Relaxed surfaces of As8Te3 (R-3m)

Miller indices refer to the conventional cell with roughly a = 3.9 Å, c = 61.2 Å. A slab's termination, or an adsorbate's site, needn't be the most stable one. Unless it was free, the lattice is the bulk crystal's, which may come from another functional.

A (0001) slab (As8Te3), relaxed in r2SCAN+D4 with the first 5 atoms held:
11
Lattice="3.8821 0 0 -1.941 3.362 0 0 0 32.2042" pbc="T T F"
As 0 0 12.601
Te 1.941 1.121 14.244
As 0 2.241 17.016
As 0 0 18.26
As 1.941 1.121 20.431
Te 0 0 7.133
As 1.941 1.121 8.771
Te 0 2.241 10.685
As 0 2.241 21.661
As 0 0 23.845
As 1.941 1.121 25.1
